Relaxed structures: Fm-3m Au(111) on Pna21 CdP2(110)

8 cells of Au(111) on 1 of CdP2(110), with [1-21] along [001]; the film is strained by +2.7% and −2.9% in the plane and +0.1% along its normal. The learned potential PET-MAD placed the film on the substrate, for up to three pairs of terminations. DFT then relaxed up to 6 Å on each side of the interface, with the rest of the substrate held and the rest of the film rigid, and the same atoms of each slab alone.

The interface (Au40Cd16P32), relaxed in r2SCAN+rVV10:
88
Lattice="5.1701 0 0 0 11.2949 0 0 0 43.2" pbc="T T F"
P 0.976 3.794 7.235
Cd 5.105 5.993 7.211
P 3.221 9.581 7.17
P 4.309 2.544 7.444
Cd 4.967 0.154 7.694
P 4.224 8.005 8.245
P 1.794 10.247 8.745
P 1.817 4.218 9.23
P 3.459 2.763 9.426
P 0.753 8.547 9.568
Cd 2.494 6.636 9.668
Cd 2.604 0.572 10.544
Cd 0.042 3.711 11.05
Cd 0.003 8.829 12.01
P 0.772 1.453 12.133
P 3.357 6.992 12.073
P 4.375 11.218 12.333
P 4.375 5.267 12.891
P 1.79 7.653 13.468
P 1.79 1.702 14.025
P 3.357 0.171 14.226
Cd 2.588 4.091 14.349
P 0.772 5.928 14.286
Cd 2.588 9.221 15.3
Cd 0.003 1.115 15.804
P 3.357 4.408 16.817
Cd 0.003 6.245 16.754
P 0.772 10.164 16.877
P 4.375 8.634 17.078
P 4.375 2.683 17.636
P 1.79 5.069 18.212
P 1.79 10.413 18.77
P 0.772 3.344 19.03
P 3.357 8.882 18.971
Cd 2.588 1.507 19.093
Cd 2.611 6.633 20.026
Cd 0.003 9.832 20.584
Cd 5.082 3.618 21.455
P 3.353 1.706 21.559
P 0.795 7.556 21.578
P 4.394 6.04 21.786
P 4.376 0.039 22.511
P 1.714 2.404 22.829
P 1.741 7.826 23.525
P 3.425 6.368 23.725
P 0.784 0.768 23.902
Cd 2.628 10.176 24.038
Cd 2.333 4.186 24.409
Au 5.121 7.44 25.082
Au 0.528 1.42 26.24
Au 0.507 4.324 26.498
Au 2.976 8.501 26.482
Au 0.454 9.768 26.506
Au 3.147 11.287 26.537
Au 3.182 2.804 26.59
Au 3.156 5.727 26.576
Au 1.398 0.005 28.803
Au 1.402 2.789 28.823
Au 1.423 5.667 28.827
Au 4.069 7.08 28.812
Au 1.414 8.441 28.843
Au 4.043 1.393 28.855
Au 4.026 4.25 28.894
Au 3.995 9.868 28.893
Au 2.334 1.399 31.2
Au 4.919 2.811 31.2
Au 2.334 4.223 31.2
Au 4.919 5.635 31.2
Au 2.334 7.047 31.2
Au 4.919 8.459 31.2
Au 2.334 9.87 31.2
Au 4.919 11.282 31.2
Au 0.622 1.395 33.572
Au 3.208 2.807 33.572
Au 0.622 4.219 33.572
Au 3.208 5.631 33.572
Au 0.622 7.043 33.572
Au 3.208 8.455 33.572
Au 0.622 9.867 33.572
Au 3.208 11.278 33.572
Au 4.082 1.396 36.003
Au 1.498 2.808 36.003
Au 4.082 4.219 36.003
Au 1.498 5.631 36.003
Au 4.082 7.043 36.003
Au 1.498 8.455 36.003
Au 4.082 9.867 36.003
Au 1.498 11.279 36.003

The strained slab of Fm-3m Au(111) alone (Au40), relaxed in r2SCAN+rVV10:
40
Lattice="5.1701 0 0 0 11.2949 0 0 0 23.04" pbc="T T F"
Au 0.52 1.391 6.778
Au 3.105 2.804 6.778
Au 0.521 4.214 6.777
Au 3.108 5.627 6.778
Au 0.523 7.038 6.778
Au 3.107 8.451 6.778
Au 0.52 9.862 6.777
Au 3.105 11.274 6.779
Au 4.017 1.393 9.174
Au 1.433 2.804 9.174
Au 4.018 4.216 9.174
Au 1.433 5.627 9.173
Au 4.019 7.04 9.174
Au 1.434 8.451 9.174
Au 4.019 9.864 9.174
Au 1.433 11.275 9.173
Au 2.331 1.394 11.525
Au 4.917 2.806 11.525
Au 2.331 4.218 11.525
Au 4.917 5.63 11.525
Au 2.331 7.042 11.525
Au 4.917 8.454 11.525
Au 2.331 9.866 11.525
Au 4.917 11.277 11.525
Au 0.62 1.391 13.897
Au 3.205 2.802 13.897
Au 0.62 4.214 13.897
Au 3.205 5.626 13.897
Au 0.62 7.038 13.897
Au 3.205 8.45 13.897
Au 0.62 9.862 13.897
Au 3.205 11.274 13.897
Au 4.08 1.391 16.328
Au 1.495 2.803 16.328
Au 4.08 4.214 16.328
Au 1.495 5.626 16.328
Au 4.08 7.038 16.328
Au 1.495 8.45 16.328
Au 4.08 9.862 16.328
Au 1.495 11.274 16.328
